Relaxed structures from a DFT study of these cases:
- Si on Zn's site with added H near the interface of amorphous Al2O3 on amorphous InGaZn4O7
- Si on Zn's site near the interface of amorphous Al2O3 on amorphous InGaZn4O7

They can include metastable forms and reference structures, such as a clean host or a free molecule. Learned potentials proposed many of the starting structures, and made any amorphous part.

A periodic cell (Al52Ga11HIn11O155SiZn43, charge +3), relaxed in r2SCAN:
274
Lattice="11 0 0 0 11 0 0 0 25.5228" pbc="T T T"
O 2.18 0.299 0.04
Al 3.617 1.335 0.033
Zn 3.571 4.353 0.047
O 5.511 3.875 0.148
Zn 0.546 1.308 0.174
Zn 2.372 6.859 0.199
O 8.565 7.743 0.222
Al 10.678 4.579 0.331
Zn 10.544 7.891 0.41
Zn 5.096 8.653 0.381
Ga 6.652 0.495 0.494
In 7.53 5.826 0.621
O 7.01 9.726 0.605
O 3.206 8.795 0.77
Zn 8.617 2.311 1.372
O 2.979 5.589 1.433
O 6.01 7.206 1.458
O 3.95 1.864 1.695
O 10.417 1.564 1.84
O 7.75 4.005 1.998
O 6.872 1.375 2.1
O 10.829 4.472 2.139
O 0.819 7.618 2.125
In 5.696 3.196 2.217
In 7.735 8.457 2.152
Zn 4.428 6.545 2.359
Zn 1.337 5.734 2.531
Zn 2.315 8.886 2.544
O 8.691 6.64 2.71
Zn 10.627 10.911 2.798
Ga 3.031 0.957 3.015
O 1.636 10.68 3.039
O 9.494 9.374 3.084
Zn 0.353 2.772 3.161
O 4.829 4.871 3.257
In 8.995 4.747 3.536
Zn 10.439 7.664 3.498
O 3.748 7.925 3.621
O 6.936 9.594 3.698
Zn 6.28 0.66 3.816
O 2.159 2.41 3.832
O 4.362 10.979 3.843
O 5.457 2.54 4.327
Zn 5.191 9.041 4.328
O 1.911 5.463 4.441
In 3.434 3.854 4.633
O 10.226 3.382 4.721
Zn 5.79 5.682 4.69
Ga 8.602 10.032 4.695
O 10.262 0.171 4.858
O 0.885 8.433 4.901
Zn 2.528 7.3 5.022
Zn 1.063 10.391 5.026
O 9.962 6.377 5.091
O 7.588 4.887 5.171
O 7.65 0.54 5.307
O 6.414 7.286 5.498
Zn 4.18 0.425 5.721
Ga 8.171 6.671 5.749
In 0.37 4.839 5.78
Zn 9.435 1.591 5.941
In 6.431 3.182 6.117
O 4.666 4.726 6.057
O 8.785 8.731 6.101
O 5.15 9.705 6.201
O 2.338 0.167 6.26
In 10.745 7.991 6.602
O 1.797 3.571 6.685
O 3.174 7.699 6.83
Zn 6.579 10.963 6.833
O 5.272 1.502 6.936
Zn 5.107 7.912 6.903
Zn 1.499 1.643 7.121
O 8.214 2.498 7.165
O 0.515 6.19 7.505
Zn 2.731 9.594 7.478
O 8.634 6.632 7.605
O 10.7 1.352 7.733
O 0.785 9.242 7.842
Zn 4.729 5.169 7.933
O 6.193 3.962 8.175
In 7.711 8.411 8.187
Zn 2.221 6.89 8.302
Ga 2.048 3.92 8.508
Zn 7.421 5.357 8.508
O 5.908 6.953 8.473
O 7.07 10.267 8.543
Zn 4.264 1.228 8.556
Zn 9.799 2.825 8.607
Zn 7.092 2.268 8.786
Zn 0.051 10.721 8.783
O 2.625 2.202 8.889
O 3.909 10.326 8.858
O 3.199 5.239 9.077
Zn 10.284 5.737 9.071
O 8.866 4.442 9.355
O 0.496 4.088 9.457
O 5.699 1.486 9.917
O 2.47 7.74 9.978
O 8.668 1.991 10.114
Zn 5.824 10.406 10.128
O 9.636 9.84 10.152
O 1.307 0.093 10.262
O 7.89 7.79 10.252
O 10.492 7.297 10.373
Zn 5.719 7.399 10.358
In 2.988 9.68 10.637
Si 9.295 8.352 10.841
Ga 8.667 0.372 10.975
In 2.294 1.85 10.982
Ga 8.5 3.673 11.14
Zn 3.557 5.236 11.175
Ga 1.19 7.354 11.197
O 4.918 8.934 11.207
O 6.682 3.977 11.315
Ga 5.487 2.559 11.389
Zn 0.499 4.397 11.429
O 3.798 3.319 11.497
O 7.156 10.616 11.524
O 3.561 0.374 11.795
O 9.696 4.89 11.819
O 5.091 6.26 11.836
Zn 0.286 10.555 11.783
O 1.765 5.813 12.065
O 1.203 8.932 12.111
O 0.799 2.656 12.197
O 9.823 0.476 12.392
O 9.239 8.512 12.483
Zn 6.483 5.31 12.777
O 8.449 2.654 12.888
H 8.335 7.063 13.043
Zn 4.737 7.907 12.951
O 5.663 1.716 13.127
Zn 7.542 9.625 13.064
Ga 10.204 2.153 13.264
Al 4.188 0.572 13.408
Zn 9.767 5.392 13.67
O 8.006 6.385 13.679
Zn 10.94 8.603 13.673
O 3.023 7.566 13.832
Al 2.041 6.091 14.048
Ga 7.134 2.471 14.146
Zn 4.358 3.293 14.083
O 6.318 8.36 14.098
Zn 1.653 2.69 14.18
O 2.767 4.445 14.215
O 0.214 6.736 14.188
O 3.258 1.675 14.301
O 6.242 4.152 14.338
O 4.233 10.012 14.305
O 10.483 3.788 14.398
O 0.267 1.308 14.453
O 7.171 10.662 14.657
O 1.203 9.657 14.777
Al 2.839 8.961 14.908
Al 7.482 7.494 15.177
Al 5.735 9.81 15.325
Al 0.383 0.032 15.568
O 7.811 1.913 15.774
O 9.089 7.903 15.799
O 1.791 6.006 15.928
O 9.727 10.462 15.941
Al 8.138 0.206 15.995
O 4.345 5.71 16.019
Al 0.178 6.752 16.046
O 4.64 3.256 16.148
Al 10.767 3.816 16.122
Al 2.96 4.457 16.145
Al 5.905 4.784 16.095
O 1.503 3.269 16.246
O 6.814 6.368 16.277
O 3.199 8.475 16.545
O 5.311 0.128 16.599
O 10.104 5.46 16.586
O 6.473 8.854 16.657
O 7.41 4.165 17
O 0.363 8.231 17.044
Al 9.769 9.016 16.982
O 0.935 0.524 17.077
Al 4.851 1.792 17.122
O 9.865 2.89 17.245
Al 1.628 2.003 17.534
Al 7.977 2.549 17.55
Al 3.558 6.469 17.462
Al 8.572 5.363 17.573
O 7.75 0.02 17.731
Al 1.962 8.684 17.814
O 3.3 1.552 17.94
O 3.061 4.731 17.926
Al 6.437 7.452 17.854
Al 6.111 10.27 18.024
O 6.181 2.334 18.21
O 5.055 6.523 18.467
O 7.816 6.613 18.588
O 2.445 7.218 18.608
O 9.489 9.436 18.677
O 2.251 10.047 18.848
O 1.105 2.942 18.925
O 8.803 1.905 19.1
Al 10.218 3.074 19.116
O 9.189 4.574 19.111
O 5.955 8.816 19.053
Al 8.963 0.147 19.267
Al 3.347 0.365 19.267
O 5.11 0.147 19.352
Al 2.515 4.181 19.493
Al 5.759 3.092 19.733
O 3.952 3.104 20.104
O 6.476 4.686 20.073
O 1.139 5.298 20.056
Al 5.206 5.913 20.124
O 0.738 8.413 20.134
Al 10.011 8.497 20.072
Al 8.203 5.616 20.177
O 10.682 0.254 20.267
Al 2.017 6.967 20.322
Al 1.196 10.146 20.418
O 9.365 6.98 20.49
O 3.569 5.578 20.64
Al 5.026 8.646 20.57
O 7.757 10.794 20.558
O 2.448 0.44 20.797
Al 6.117 0.349 20.908
O 10.541 3.034 20.953
O 3.298 8.339 20.97
O 5.917 2.078 21.168
O 5.855 7.17 21.199
Al 0.57 4.379 21.422
Al 10.748 1.431 21.676
O 9.525 9.181 21.655
O 5.292 9.974 21.67
Al 4.261 2.629 21.851
O 8.361 5.551 22.042
O 2.178 3.771 22.059
O 1.817 6.635 22.136
Al 9.023 7.299 22.205
Al 8.407 10.476 22.234
O 0.961 10.057 22.362
O 9.234 1.122 22.52
Al 3.277 5.343 22.511
Al 2.353 0.318 22.584
Al 2.953 8.085 22.735
O 3.966 1.147 22.784
O 4.705 4.091 22.81
O 6.83 0.323 22.982
O 1.064 1.605 22.956
O 10.788 4.817 22.973
O 7.632 7.929 23.034
Al 5.962 7.236 23.091
O 4.193 6.849 23.169
Al 8.959 4.574 23.338
O 10.416 7.497 23.31
O 7.552 3.382 23.399
Al 10.616 9.317 23.378
Al 5.064 10.559 23.393
Al 7.895 1.662 23.533
O 3.255 9.85 23.502
Al 0.791 6.357 23.645
Al 1.633 3.254 23.773
O 8.961 9.947 23.909
Al 6.035 4.216 23.98
O 2.29 5.106 24.11
O 5.761 8.875 24.11
O 6.502 5.885 24.218
O 1.907 7.883 24.206
Al 7.71 8.882 24.575
O 3.005 2.721 24.759
Al 2.115 9.563 25.016
O 5.049 0.399 25.094
O 0.385 3.15 25.115
O 9.071 4.751 25.121
O 0.29 9.556 25.103
O 8.022 1.464 25.259
O 0.365 6.141 25.441

A periodic cell (Al52Ga11HIn11O155SiZn43, net moment 1 μB), relaxed in r2SCAN:
274
Lattice="11 0 0 0 11 0 0 0 25.5228" pbc="T T T"
Al 3.62 1.339 0.058
Zn 3.555 4.379 0.055
Zn 0.551 1.309 0.235
O 5.495 3.85 0.177
O 8.567 7.76 0.211
Al 10.683 4.562 0.347
Zn 2.253 6.961 0.397
Zn 10.524 7.88 0.437
Zn 5.1 8.637 0.424
Ga 6.646 0.496 0.52
O 7.009 9.724 0.631
In 7.57 5.82 0.677
O 3.214 8.835 0.812
Zn 8.63 2.29 1.443
O 3.02 5.597 1.454
O 6.041 7.201 1.473
O 3.965 1.843 1.718
O 10.432 1.529 1.868
O 6.881 1.366 2.125
O 7.751 3.985 2.05
O 10.875 4.454 2.135
O 0.903 7.584 2.081
In 7.77 8.453 2.187
In 5.691 3.187 2.292
Zn 4.486 6.511 2.412
Zn 1.385 5.668 2.596
O 8.762 6.596 2.585
Zn 2.379 8.882 2.663
Zn 10.728 10.897 2.89
Ga 3.081 0.936 3.078
O 9.55 9.348 3.111
O 1.699 10.672 3.073
Zn 0.391 2.768 3.168
O 4.886 4.871 3.361
Zn 10.52 7.65 3.495
In 8.981 4.783 3.6
O 3.853 7.916 3.655
Zn 6.381 0.597 3.835
O 2.203 2.42 3.841
O 7.005 9.541 3.775
O 4.458 10.934 3.82
O 5.47 2.486 4.417
O 1.97 5.457 4.472
Zn 5.267 9.004 4.506
O 10.248 3.389 4.692
In 3.468 3.835 4.746
Zn 5.791 5.736 4.84
O 1.014 8.387 4.792
Ga 8.69 10.021 4.757
O 10.345 0.153 4.887
O 9.947 6.429 5.115
Zn 2.661 7.262 5.077
O 7.615 4.957 5.247
Zn 1.135 10.35 5.236
O 7.708 0.516 5.336
Zn 4.388 0.658 5.628
O 6.471 7.339 5.615
In 0.395 4.83 5.783
Zn 9.521 1.644 5.91
Ga 8.206 6.711 5.972
O 2.569 0.315 6.158
In 6.522 3.245 6.207
O 4.729 4.673 6.161
O 8.927 8.807 6.223
O 5.16 9.755 6.339
In 10.908 8.001 6.552
O 1.901 3.625 6.698
O 3.381 7.694 6.828
Zn 6.625 10.961 6.902
O 5.358 1.554 7.037
Zn 1.601 1.692 7
O 8.338 2.586 7.109
Zn 5.376 7.909 7.206
Zn 3.09 9.656 7.315
O 1.002 9.537 7.372
O 0.629 6.219 7.452
O 10.8 1.519 7.617
O 8.685 6.72 7.798
Zn 4.731 4.913 8.105
Zn 2.451 6.775 8.218
O 6.323 3.874 8.303
In 8.263 8.859 8.412
H 6.512 8.646 8.479
Zn 0.179 10.836 8.526
Zn 4.259 1.272 8.6
Zn 9.732 2.866 8.588
Ga 1.965 3.861 8.568
O 7.433 10.973 8.644
O 5.619 6.577 8.66
Zn 7.09 2.087 8.752
Zn 10.227 5.726 8.833
O 2.574 2.156 8.942
Zn 7.325 5.522 8.869
O 3.994 10.334 8.939
O 3.133 5.126 9.187
O 0.391 4.103 9.453
O 8.835 4.46 9.502
O 9.697 9.896 9.534
O 2.278 7.76 9.813
O 5.621 1.445 10.031
O 8.667 1.992 10.143
Zn 5.651 10.364 10.171
O 1.234 10.982 10.201
Ga 8.483 0.15 10.415
O 10.407 7.039 10.368
Zn 5.67 7.28 10.455
O 7.714 6.943 10.643
In 2.884 9.607 10.625
In 2.162 1.718 11.009
Ga 8.38 3.622 11.141
Ga 1.134 7.224 11.089
O 4.762 8.803 11.239
Zn 10.857 9.961 11.187
Zn 3.47 5.128 11.253
O 7.207 10.159 11.251
Ga 5.378 2.528 11.444
O 6.598 3.914 11.449
Zn 0.295 4.423 11.427
Si 9.114 6.888 11.434
O 3.667 3.218 11.594
O 3.49 0.289 11.795
O 9.489 5.283 11.917
O 9.595 0.103 12.047
O 0.537 2.603 12.023
O 4.944 6.145 11.963
O 1.132 8.803 12.008
O 1.657 5.739 12.079
O 9.294 8.136 12.505
Zn 6.46 5.343 12.84
Ga 10.101 1.657 12.856
O 8.546 2.694 12.897
Zn 7.675 9.46 12.938
Zn 4.676 7.833 12.986
O 5.612 1.621 13.166
Al 4.06 0.557 13.415
Zn 10.974 8.542 13.604
O 7.893 6.141 13.838
Zn 9.597 5.367 13.941
O 2.952 7.549 13.875
Zn 4.245 3.254 14.049
Ga 7.118 2.448 14.098
Zn 1.401 2.779 14.124
Al 1.971 6.073 14.09
O 6.283 8.304 14.099
O 3.028 1.702 14.155
O 0.024 1.29 14.343
O 2.712 4.453 14.252
O 0.225 6.75 14.307
O 4.183 10.018 14.329
O 6.138 4.041 14.354
O 10.74 3.992 14.434
O 7.23 10.563 14.567
O 1.167 9.67 14.719
Al 2.791 8.966 14.913
Al 7.476 7.329 15.064
Al 5.752 9.765 15.236
Al 0.323 0.038 15.477
O 7.781 1.872 15.743
O 8.947 7.902 15.871
Al 8.1 0.161 15.952
O 4.332 5.677 16.042
O 1.826 6.006 16.05
O 9.704 10.451 15.956
O 4.537 3.213 16.145
Al 5.883 4.768 16.064
Al 0.214 6.74 16.118
Al 10.795 3.868 16.157
Al 2.966 4.401 16.165
O 1.499 3.252 16.285
O 6.767 6.376 16.335
O 5.329 0.175 16.529
O 3.124 8.488 16.558
O 10.088 5.494 16.67
O 6.269 8.879 16.696
O 0.949 0.531 16.96
O 7.395 4.152 16.96
Al 9.708 9.002 16.976
Al 4.827 1.778 17.118
O 0.315 8.243 17.067
O 9.85 2.909 17.223
Al 3.473 6.454 17.44
Al 1.611 1.981 17.528
Al 7.972 2.539 17.495
Al 8.501 5.393 17.57
O 7.719 10.968 17.706
Al 6.377 7.46 17.843
Al 1.91 8.691 17.826
O 3.278 1.527 17.957
O 3.061 4.701 17.963
Al 6.054 10.236 17.965
O 6.164 2.337 18.197
O 4.972 6.574 18.486
O 7.741 6.604 18.632
O 2.385 7.216 18.62
O 9.476 9.426 18.69
O 1.075 2.906 18.936
O 2.181 10.061 18.857
O 8.791 1.877 19.05
Al 10.182 3.073 19.102
O 9.127 4.559 19.11
O 5.984 8.829 19.099
Al 8.924 0.123 19.239
O 5.076 0.13 19.321
Al 3.314 0.348 19.276
Al 2.496 4.158 19.519
Al 5.732 3.08 19.723
O 3.933 3.075 20.124
O 6.43 4.673 20.072
O 1.117 5.286 20.071
Al 5.173 5.916 20.11
Al 9.993 8.486 20.081
Al 8.164 5.615 20.185
O 0.719 8.406 20.175
O 10.667 0.25 20.28
Al 2.005 6.959 20.339
O 9.355 6.964 20.496
Al 1.167 10.141 20.45
Al 5.037 8.625 20.586
O 7.752 10.805 20.567
O 3.55 5.558 20.653
O 2.447 0.408 20.822
Al 6.096 0.324 20.856
O 10.502 3.031 20.948
O 3.306 8.322 20.986
O 5.911 2.048 21.15
O 5.853 7.144 21.213
Al 0.541 4.366 21.433
Al 10.732 1.432 21.678
O 9.5 9.172 21.659
O 5.298 9.972 21.674
Al 4.274 2.607 21.863
O 2.155 3.76 22.048
O 8.34 5.543 22.05
O 1.819 6.635 22.153
Al 9.023 7.289 22.215
Al 8.399 10.479 22.244
O 0.944 10.055 22.386
O 9.227 1.123 22.537
Al 3.268 5.319 22.522
Al 2.345 0.306 22.611
O 3.963 1.133 22.794
O 4.705 4.067 22.826
Al 2.966 8.057 22.764
O 1.059 1.606 22.94
O 6.836 0.307 23.021
O 10.764 4.814 22.975
O 7.629 7.919 23.047
Al 5.968 7.206 23.114
O 4.203 6.814 23.173
O 10.43 7.489 23.305
O 7.54 3.366 23.415
Al 8.939 4.572 23.357
Al 10.612 9.304 23.403
Al 5.071 10.552 23.406
O 3.258 9.83 23.504
Al 7.897 1.649 23.572
Al 0.815 6.347 23.677
Al 1.634 3.243 23.781
O 8.96 9.94 23.916
Al 6.025 4.2 24.023
O 2.268 5.072 24.1
O 5.755 8.859 24.13
O 6.516 5.864 24.242
O 1.941 7.851 24.251
Al 7.699 8.884 24.59
O 3.01 2.722 24.772
Al 2.125 9.555 25.037
O 5.049 0.4 25.101
O 0.38 3.134 25.111
O 9.071 4.732 25.135
O 0.299 9.527 25.112
O 8.028 1.463 25.296
O 0.345 6.129 25.441
O 2.177 0.309 25.511

A periodic cell (Al52Ga11HIn11O155SiZn43, net moment 1 μB), relaxed in r2SCAN:
274
Lattice="11 0 0 0 11 0 0 0 25.5228" pbc="T T T"
Zn 3.526 4.358 0.041
O 5.467 3.839 0.139
Zn 0.534 1.311 0.197
O 8.549 7.745 0.183
Al 10.661 4.553 0.339
Zn 2.22 6.957 0.392
Zn 5.072 8.626 0.418
Ga 6.615 0.481 0.517
Zn 10.495 7.867 0.457
O 6.994 9.713 0.607
In 7.546 5.802 0.68
O 3.182 8.838 0.779
Zn 8.595 2.29 1.408
O 2.987 5.576 1.425
O 6 7.195 1.442
O 3.923 1.872 1.641
O 10.395 1.519 1.802
O 7.711 3.963 2.023
O 6.848 1.355 2.114
O 10.844 4.438 2.125
O 0.873 7.571 2.072
In 7.734 8.427 2.165
In 5.664 3.175 2.263
Zn 4.46 6.478 2.383
O 8.685 6.559 2.545
Zn 1.359 5.644 2.584
Zn 2.352 8.87 2.623
Zn 10.649 10.876 2.785
Ga 3.051 0.956 2.997
O 9.531 9.306 3.049
O 1.658 10.681 2.962
Zn 0.336 2.736 3.15
O 4.879 4.85 3.34
Zn 10.517 7.636 3.503
In 8.947 4.757 3.583
O 3.804 7.894 3.598
O 6.973 9.557 3.728
O 4.413 10.958 3.741
Zn 6.366 0.583 3.829
O 2.163 2.404 3.805
O 5.423 2.442 4.435
Zn 5.189 9.037 4.382
O 1.956 5.468 4.45
O 10.194 3.327 4.693
In 3.431 3.838 4.705
Ga 8.684 9.974 4.713
O 10.321 0.128 4.821
Zn 5.781 5.772 4.808
O 1.041 8.446 4.803
O 9.961 6.387 5.026
Zn 1.171 10.426 4.992
Zn 2.671 7.256 5.079
O 7.593 4.965 5.232
O 7.704 0.452 5.362
Zn 4.347 0.702 5.587
O 6.456 7.374 5.588
In 0.368 4.82 5.736
Zn 9.47 1.626 5.863
Ga 8.217 6.779 5.892
O 2.495 0.29 6.121
O 4.717 4.685 6.104
O 8.938 8.7 6.092
In 6.491 3.266 6.169
O 4.975 9.802 6.177
In 10.921 8.071 6.538
O 1.904 3.615 6.644
O 3.402 7.657 6.827
Zn 6.596 10.823 6.845
Zn 1.555 1.703 6.937
O 5.452 1.491 7.064
O 8.252 2.495 7.164
Zn 5.43 8.11 7.156
Zn 3.043 9.637 7.241
O 0.643 6.239 7.401
O 10.762 1.479 7.567
O 8.691 6.627 7.731
O 1.057 9.326 7.708
Zn 4.73 5.149 7.969
Zn 2.358 6.88 8.217
O 6.276 4.025 8.261
O 6.705 9.607 8.344
Zn 9.732 2.83 8.549
Ga 2.023 3.886 8.496
Zn 0.154 10.819 8.489
Zn 4.252 1.242 8.551
O 5.692 6.787 8.615
Zn 7.007 2.28 8.732
Zn 10.28 5.635 8.719
In 8.367 8.51 8.734
O 2.614 2.18 8.905
Zn 7.333 5.561 8.869
O 3.921 10.335 8.894
O 3.168 5.16 9.144
O 0.443 4.06 9.423
O 8.863 4.439 9.495
O 9.572 10.06 9.577
O 5.714 1.399 9.942
O 2.664 7.663 9.955
Zn 5.686 10.226 9.973
O 8.587 1.964 10.097
O 1.196 0.064 10.189
O 10.639 6.991 10.268
Zn 4.995 7.342 10.254
O 7.981 7.091 10.386
In 2.858 9.728 10.604
Ga 8.573 0.238 10.696
In 2.136 1.811 10.953
Ga 8.396 3.619 11.126
Ga 1.322 7.219 11.094
Zn 3.462 5.079 11.199
Zn 10.88 10.024 11.168
O 7.169 10.269 11.241
Si 9.316 6.893 11.265
O 4.745 8.927 11.298
Ga 5.419 2.475 11.378
O 6.604 3.922 11.416
Zn 0.315 4.447 11.374
O 3.737 3.22 11.626
O 3.469 0.402 11.764
O 9.483 5.339 11.911
O 4.897 6.197 11.911
O 1.157 8.83 11.936
O 0.562 2.661 12.08
O 1.685 5.729 12.13
O 9.681 0.14 12.207
O 9.37 8.014 12.458
Zn 6.388 5.358 12.778
O 8.532 2.709 12.885
Ga 10.138 1.762 12.954
Zn 4.61 7.859 12.967
Zn 7.246 9.629 12.956
O 5.63 1.649 13.151
H 8.262 7.104 13.291
Al 4.041 0.627 13.381
Zn 10.988 8.565 13.547
Zn 9.675 5.491 13.923
O 7.875 6.393 13.871
O 2.913 7.599 13.883
Zn 4.256 3.305 13.961
Ga 7.113 2.486 14.103
Zn 1.432 2.821 14.12
Al 1.984 6.096 14.114
O 6.172 8.36 14.113
O 3.055 1.752 14.195
O 6.189 4.133 14.331
O 2.723 4.476 14.276
O 4.135 10.095 14.291
O 10.687 4.025 14.432
O 0.236 6.792 14.35
O 0.024 1.404 14.456
O 1.111 9.741 14.643
O 7.103 10.595 14.64
Al 2.735 9.062 14.865
Al 7.314 7.569 15.292
Al 5.605 9.824 15.321
Al 0.299 0.073 15.491
O 7.756 1.88 15.752
O 8.902 7.951 15.932
Al 8.068 0.168 15.968
O 9.679 10.483 15.951
O 4.581 3.206 16.114
Al 10.778 3.868 16.149
Al 5.876 4.751 16.078
O 4.322 5.657 16.085
O 1.851 6.013 16.08
Al 2.97 4.365 16.165
Al 0.251 6.751 16.166
O 1.484 3.251 16.289
O 6.734 6.351 16.355
O 3.132 8.705 16.503
O 5.267 0.131 16.606
O 6.319 8.814 16.645
O 10.095 5.515 16.677
O 0.947 0.504 16.985
O 7.403 4.157 16.959
Al 9.727 9.042 16.989
Al 4.814 1.784 17.127
O 0.338 8.286 17.051
O 9.841 2.916 17.224
Al 1.598 1.97 17.538
Al 7.97 2.55 17.501
Al 3.471 6.33 17.525
Al 8.511 5.394 17.583
O 7.698 10.947 17.713
Al 1.956 8.751 17.792
Al 6.346 7.422 17.887
O 3.272 1.538 17.964
O 3.049 4.622 17.988
Al 6.051 10.247 18.022
O 6.16 2.336 18.191
O 4.969 6.508 18.521
O 7.73 6.596 18.643
O 2.402 7.248 18.577
O 9.482 9.436 18.697
O 2.201 10.075 18.884
O 8.78 1.87 19.041
O 1.059 2.883 18.95
Al 10.175 3.066 19.105
O 9.121 4.554 19.11
O 5.914 8.803 19.062
Al 8.93 0.122 19.26
Al 3.323 0.372 19.309
O 5.088 0.143 19.367
Al 2.485 4.121 19.576
Al 5.739 3.053 19.733
O 1.094 5.301 20.027
O 3.939 3.034 20.138
O 6.435 4.646 20.082
Al 9.994 8.478 20.079
Al 8.16 5.604 20.195
Al 5.171 5.872 20.153
O 0.718 8.412 20.159
O 10.656 0.262 20.276
Al 1.98 6.972 20.311
O 9.361 6.952 20.488
Al 1.161 10.15 20.455
O 3.53 5.529 20.635
Al 5.003 8.602 20.582
O 7.74 10.777 20.555
O 2.431 0.422 20.839
Al 6.106 0.312 20.935
O 10.471 3.048 20.942
O 3.281 8.298 20.964
O 5.934 2.048 21.17
O 5.844 7.133 21.2
Al 0.496 4.408 21.407
O 9.498 9.167 21.645
Al 10.713 1.448 21.673
O 5.277 9.931 21.672
Al 4.298 2.583 21.876
O 2.108 3.78 21.99
O 8.318 5.55 22.043
O 1.791 6.629 22.124
Al 9.008 7.291 22.208
Al 8.399 10.463 22.236
O 0.924 10.057 22.387
O 9.202 1.121 22.516
Al 3.237 5.311 22.505
Al 2.323 0.309 22.628
Al 2.941 8.041 22.748
O 3.966 1.108 22.787
O 4.687 4.07 22.797
O 1.039 1.619 22.917
O 6.811 0.295 22.961
O 10.731 4.828 22.955
O 7.609 7.937 23.016
O 4.184 6.803 23.142
Al 5.952 7.205 23.109
O 10.411 7.488 23.293
O 7.515 3.366 23.386
Al 8.912 4.573 23.352
Al 10.6 9.297 23.411
Al 5.043 10.505 23.405
Al 7.862 1.647 23.543
O 3.242 9.802 23.475
Al 1.603 3.257 23.743
Al 0.791 6.344 23.666
O 8.946 9.94 23.905
Al 6.005 4.204 24.004
O 2.237 5.068 24.065
O 5.732 8.841 24.12
O 6.508 5.864 24.215
O 1.917 7.836 24.229
Al 7.688 8.875 24.581
O 3.004 2.728 24.691
Al 2.101 9.543 25.009
O 5.03 0.374 25.077
O 0.371 3.142 25.083
O 9.05 4.715 25.123
O 0.281 9.511 25.112
O 7.974 1.454 25.262
O 2.159 0.318 25.396
O 0.322 6.121 25.427
Al 3.606 1.345 25.507
